Relaxed structures from a DFT study of these cases:
- MoCl5 adsorbed on a full inhibitor layer of benzenethiol (bound by PhSH + NH2* → C6H5S* + NH3; 3.4 per nm²) on amorphous Si3N4 with 4.3 NH2 and 4.3 NH per nm²
- the reaction [C6H5S]* + MoCl5 → Cl* + [C6H5S]MoCl4 at a full inhibitor layer of benzenethiol (bound by PhSH + NH2* → C6H5S* + NH3; 3.4 per nm²) on amorphous Si3N4 with 4.3 NH2 and 4.3 NH per nm²
- the reaction N-H* + MoCl5 → N-MoCl4* + HCl at a full inhibitor layer of benzenethiol (bound by PhSH + NH2* → C6H5S* + NH3; 3.4 per nm²) on amorphous Si3N4 with 4.3 NH2 and 4.3 NH per nm²
- MoCl5 adsorbed on a full inhibitor layer of benzenethiol (bound by PhSH + NH2* → C6H5S* + NH3; 3.4 per nm²), less one molecule per cell, on amorphous Si3N4 with 4.3 NH2 and 4.3 NH per nm²
- the reaction N-H* + MoCl5 → N-MoCl4* + HCl at a full inhibitor layer of benzenethiol (bound by PhSH + NH2* → C6H5S* + NH3; 3.4 per nm²), less one molecule per cell, on amorphous Si3N4 with 4.3 NH2 and 4.3 NH per nm²
- the reaction [C6H5S]* + MoCl5 → Cl* + [C6H5S]MoCl4 at a full inhibitor layer of benzenethiol (bound by PhSH + NH2* → C6H5S* + NH3; 3.4 per nm²), less one molecule per cell, on amorphous Si3N4 with 4.3 NH2 and 4.3 NH per nm²

They can include metastable forms and reference structures, such as a clean host or a free molecule. Learned potentials proposed many of the starting structures, and made any amorphous part.

A slab (C18H37N43S3Si31), relaxed in r2SCAN+rVV10 with the first 39 atoms held:
132
Lattice="10.7284 0 0 0.5929 10.8538 0 0 0 25" pbc="T T F"
H 2.188 4.547 6
H 5.754 2.33 6.18
H 10.494 4.261 6.169
H 3.997 7.335 6.398
H 6.981 8.052 6.418
H 3.483 2.948 6.589
H 6.258 10.457 6.727
H 5.228 4.859 6.786
Si 1.007 4.577 6.898
H 1.956 8.568 7.009
H 10.335 1.802 7.179
N 3.734 6.919 7.282
Si 5.192 1.868 7.478
N 3.711 2.662 7.536
N 8.811 6.255 7.483
H 2.967 10.382 7.474
N 5.474 0.144 7.553
H 8.732 0.884 7.606
H 11.187 8.916 7.608
N 0.959 6.191 7.706
Si 7.428 7.49 7.714
N 8.138 0.096 7.828
Si 4.791 5.75 7.882
Si 2.231 7.385 7.867
N 10.335 8.554 8.019
N 1.193 3.546 8.275
Si 10.277 6.88 8.401
N 3.258 10.443 8.433
Si 10.619 2.415 8.501
N 6.178 6.616 8.522
Si 6.697 0.455 8.707
N 6.376 2.136 8.839
Si 2.889 3.427 8.774
Si 9.291 9.658 8.783
Si 8.696 4.95 8.914
N 7.897 8.588 8.904
N 9.094 3.269 8.985
N 3.942 4.813 9.137
N 2.371 7.853 9.543
N 0.542 1.138 9.55
Si 2.26 0.799 9.612
Si 3.481 9.262 9.633
Si 7.491 3.031 9.842
N 9.799 5.959 9.775
N 7.273 4.742 9.893
N 3.07 2.273 10.009
N 4.982 8.645 10.028
Si 6.642 8.921 10.038
Si 6.424 6.202 10.216
N 7.107 10.532 10.341
N 9.648 10.531 10.308
Si 3.932 5.089 10.828
N 3.417 10.562 10.799
Si 10.526 0.282 10.896
Si 1.974 7.072 11.109
N 7.039 7.592 11.094
N 5.01 6.289 11.235
N 2.318 5.343 11.315
Si 10.048 5.761 11.432
N 7.759 2.469 11.477
Si 8.433 10.334 11.504
Si 3.644 2.453 11.636
N 4.644 3.796 11.649
Si 4.702 7.944 11.631
N 0.965 9.705 11.624
N 11.108 7.076 11.702
N 10.537 4.124 11.784
N 3.039 7.996 12.148
N 4.74 1.254 12.186
N 10.478 1.386 12.243
Si 4.366 10.701 12.246
Si 9.435 2.792 12.291
N 8.969 8.859 12.346
Si 1.44 4.24 12.377
Si 10.649 8.576 12.418
Si 6.44 1.733 12.525
N 8.748 6.034 12.504
Si 7.933 7.508 12.526
N 2.223 2.706 12.62
H 4.905 4.094 12.586
N 5.278 9.277 12.615
N 7.379 0.366 12.897
Si 2.135 9.363 12.855
H 8.549 5.3 13.176
Si 1.243 1.37 13.258
N 2.948 10.83 13.306
H 5.43 9.162 13.614
H 7.821 10.636 13.709
N 9.088 3.283 13.88
N 0.872 8.755 13.869
S 1.051 5.178 14.317
S 6.102 2.89 14.362
H 8.283 3.01 14.425
H 9.732 3.905 14.353
S 6.856 7.478 14.408
H 3.791 6.174 14.47
H 0.999 7.968 14.493
N 0.68 1.531 14.846
H 10.558 2.052 14.999
H 3.521 1.878 15.057
C 3.599 5.544 15.333
C 5.599 1.516 15.377
H 9.199 8.871 15.423
C 4.246 1.244 15.55
C 2.375 4.887 15.455
C 8.176 6.978 15.5
H 1.321 1.58 15.62
H 7.41 4.983 15.743
H 7.612 0.94 15.881
C 9.173 7.882 15.866
C 6.557 0.722 16.015
C 8.168 5.694 16.049
H 5.493 5.937 16.237
C 3.85 0.164 16.33
C 4.554 5.408 16.332
H 3.388 10.784 16.424
C 2.122 4.104 16.585
H 1.156 3.625 16.685
C 10.146 7.502 16.783
C 6.747 10.503 16.798
C 9.137 5.33 16.976
C 5.393 10.218 16.952
H 10.928 8.203 17.052
C 10.125 6.233 17.35
H 7.492 9.88 17.279
H 9.116 4.333 17.403
C 4.31 4.615 17.447
H 5.082 9.368 17.549
C 3.088 3.963 17.572
H 10.886 5.946 18.065
H 5.065 4.513 18.217
H 2.885 3.345 18.439

A slab (C18Cl5H37MoN43S3Si31, net moment 1 μB), relaxed in r2SCAN+rVV10 with the first 39 atoms held:
138
Lattice="10.7284 0 0 0.5929 10.8538 0 0 0 27.5" pbc="T T F"
H 2.188 4.547 6
H 5.754 2.33 6.18
H 10.494 4.261 6.169
H 3.997 7.335 6.398
H 6.981 8.052 6.417
H 3.483 2.948 6.589
H 6.258 10.457 6.727
H 5.228 4.859 6.786
Si 1.007 4.577 6.898
H 1.956 8.568 7.009
H 10.335 1.802 7.178
N 3.734 6.919 7.282
Si 5.192 1.868 7.478
N 3.711 2.662 7.536
N 8.811 6.255 7.483
H 2.967 10.382 7.474
N 5.474 0.144 7.553
H 8.732 0.884 7.605
H 11.187 8.916 7.608
N 0.959 6.191 7.706
Si 7.428 7.49 7.714
N 8.138 0.096 7.828
Si 4.791 5.75 7.882
Si 2.231 7.385 7.867
N 10.335 8.554 8.019
N 1.193 3.546 8.275
Si 10.277 6.88 8.401
N 3.258 10.443 8.433
Si 10.619 2.415 8.501
N 6.178 6.616 8.522
Si 6.697 0.455 8.707
N 6.376 2.136 8.839
Si 2.889 3.427 8.774
Si 9.291 9.658 8.783
Si 8.696 4.95 8.914
N 7.897 8.588 8.904
N 9.094 3.269 8.985
N 3.942 4.813 9.137
N 2.371 7.853 9.543
Si 2.256 0.8 9.612
N 0.536 1.134 9.552
Si 3.481 9.258 9.628
Si 7.491 3.033 9.839
N 9.805 5.952 9.784
N 7.269 4.741 9.884
N 3.063 2.275 10.012
N 4.984 8.642 10.02
Si 6.647 8.914 10.045
Si 6.423 6.199 10.217
N 7.104 10.53 10.348
N 9.638 10.515 10.318
Si 3.916 5.102 10.821
N 3.424 10.56 10.793
Si 10.514 0.279 10.898
Si 1.963 7.077 11.098
N 7.055 7.578 11.087
N 5.003 6.296 11.226
N 2.289 5.349 11.257
N 7.752 2.475 11.474
Si 10.057 5.754 11.451
Si 8.424 10.323 11.522
Si 3.637 2.461 11.641
Si 4.688 7.944 11.63
N 0.96 9.704 11.623
N 4.621 3.813 11.652
N 11.107 7.082 11.719
N 10.558 4.124 11.835
N 3.029 8.004 12.136
N 4.744 1.262 12.172
N 10.464 1.377 12.247
Si 4.375 10.703 12.237
Si 9.432 2.796 12.313
Si 1.473 4.263 12.395
Si 10.637 8.58 12.427
N 8.948 8.852 12.381
Si 6.436 1.729 12.5
N 8.758 6.018 12.521
Si 7.924 7.477 12.537
N 2.218 2.7 12.626
H 4.933 4.125 12.567
N 5.285 9.282 12.591
N 7.377 0.38 12.905
Si 2.134 9.365 12.854
Si 1.242 1.379 13.245
H 8.603 5.293 13.223
N 2.956 10.834 13.289
H 5.49 9.146 13.578
H 7.866 10.697 13.756
N 9.035 3.335 13.888
N 0.856 8.788 13.876
S 1.722 5.443 14.222
Cl 6.095 2.831 14.257
S 6.705 7.314 14.326
H 9.872 3.52 14.433
H 8.391 2.818 14.469
H 0.981 8.023 14.527
N 0.637 1.65 14.798
H 10.461 1.267 15.024
H 3.762 3.66 15.249
H 9.041 8.847 15.218
H 1.235 1.691 15.61
C 1.777 4.376 15.636
C 7.898 7.061 15.617
H 3.054 0.042 15.886
C 2.917 3.627 15.923
C 8.894 8.002 15.881
H 10.545 4.95 16.288
H 6.95 5.242 16.262
H 1.624 9.557 16.279
S 6.424 10.333 16.35
C 3.721 9.937 16.383
C 0.694 4.357 16.514
C 7.714 5.98 16.482
Cl 8.565 0.898 16.609
C 2.584 9.171 16.604
C 4.959 9.442 16.782
C 9.675 7.877 17.023
C 2.947 2.826 17.059
C 2.689 7.915 17.194
H 10.425 8.631 17.233
H 3.827 2.233 17.274
H 1.805 7.303 17.335
C 5.074 8.196 17.401
C 8.488 5.877 17.632
C 3.933 7.432 17.594
C 0.736 3.565 17.655
H 6.046 7.83 17.708
C 1.858 2.787 17.925
C 9.464 6.828 17.91
Mo 6.746 0.599 18.077
Cl 6.465 2.854 18.09
H 4.013 6.454 18.053
H 10.61 3.543 18.322
H 8.326 5.045 18.307
H 1.891 2.156 18.805
H 10.06 6.749 18.812
Cl 4.861 0.372 19.384
Cl 8.583 10.164 19.427

A slab (C12ClH32N43S2Si31), relaxed in r2SCAN+rVV10 with the first 39 atoms held:
121
Lattice="10.7284 0 0 0.5929 10.8538 0 0 0 27.5" pbc="T T F"
H 2.188 4.547 6
H 5.754 2.33 6.18
H 10.494 4.261 6.169
H 3.997 7.335 6.398
H 6.981 8.052 6.417
H 3.483 2.948 6.589
H 6.258 10.457 6.727
H 5.228 4.859 6.786
Si 1.007 4.577 6.898
H 1.956 8.568 7.009
H 10.335 1.802 7.178
N 3.734 6.919 7.282
Si 5.192 1.868 7.478
N 3.711 2.662 7.536
N 8.811 6.255 7.483
H 2.967 10.382 7.474
N 5.474 0.144 7.553
H 8.732 0.884 7.605
H 11.187 8.916 7.608
N 0.959 6.191 7.706
Si 7.428 7.49 7.714
N 8.138 0.096 7.828
Si 4.791 5.75 7.882
Si 2.231 7.385 7.867
N 10.335 8.554 8.019
N 1.193 3.546 8.275
Si 10.277 6.88 8.401
N 3.258 10.443 8.433
Si 10.619 2.415 8.501
N 6.178 6.616 8.522
Si 6.697 0.455 8.707
N 6.376 2.136 8.839
Si 2.889 3.427 8.774
Si 9.291 9.658 8.783
Si 8.696 4.95 8.914
N 7.897 8.588 8.904
N 9.094 3.269 8.985
N 3.942 4.813 9.137
N 2.371 7.853 9.543
Si 2.257 0.801 9.611
N 0.536 1.136 9.553
Si 3.481 9.262 9.633
Si 7.492 3.032 9.837
N 9.8 5.962 9.784
N 7.272 4.74 9.89
N 3.063 2.277 10.014
N 4.983 8.644 10.022
Si 6.643 8.916 10.041
Si 6.423 6.199 10.215
N 7.109 10.53 10.346
N 9.647 10.516 10.316
Si 3.922 5.098 10.823
N 3.415 10.566 10.796
Si 10.525 0.273 10.9
Si 1.971 7.072 11.107
N 7.048 7.583 11.091
N 5.006 6.292 11.229
N 2.3 5.343 11.276
Si 10.047 5.751 11.446
N 7.759 2.459 11.468
Si 8.433 10.316 11.512
Si 3.64 2.462 11.641
N 4.635 3.806 11.644
Si 4.696 7.945 11.625
N 0.964 9.693 11.621
N 0.388 7.062 11.743
N 10.548 4.112 11.789
N 3.036 8.003 12.14
N 4.743 1.261 12.176
Si 4.369 10.704 12.237
N 10.476 1.37 12.254
Si 9.439 2.79 12.298
Si 1.451 4.257 12.386
Si 10.646 8.572 12.434
N 8.957 8.845 12.372
Si 6.443 1.713 12.484
H 4.976 4.117 12.547
N 8.747 6.014 12.516
Si 7.923 7.478 12.537
N 2.22 2.711 12.63
N 5.284 9.285 12.592
N 7.384 0.367 12.902
Si 2.141 9.368 12.854
H 8.605 5.291 13.223
Si 1.253 1.383 13.257
N 2.96 10.833 13.305
H 5.452 9.145 13.584
H 7.801 10.641 13.711
N 9.053 3.348 13.868
N 0.866 8.797 13.882
Cl 6.135 2.812 14.251
S 1.385 5.382 14.273
H 9.887 3.578 14.399
S 6.73 7.372 14.352
H 8.408 2.847 14.457
H 0.988 8.047 14.551
N 0.663 1.689 14.821
H 3.79 3.787 14.753
H 10.526 1.225 15.058
H 9.169 8.809 15.105
H 1.312 1.652 15.595
C 3.145 3.706 15.614
C 1.916 4.359 15.616
C 7.943 7.116 15.625
C 9.009 7.998 15.804
H 6.911 5.394 16.387
C 7.737 6.079 16.535
H 4.476 2.416 16.681
C 3.527 2.938 16.707
C 1.092 4.277 16.739
H 10.866 4.786 16.734
C 9.864 7.839 16.886
H 10.696 8.524 17.006
C 8.576 5.953 17.636
C 2.703 2.848 17.825
C 1.492 3.534 17.841
C 9.641 6.829 17.814
H 8.398 5.159 18.352
H 3.008 2.256 18.68
H 0.846 3.477 18.71
H 10.3 6.721 18.667
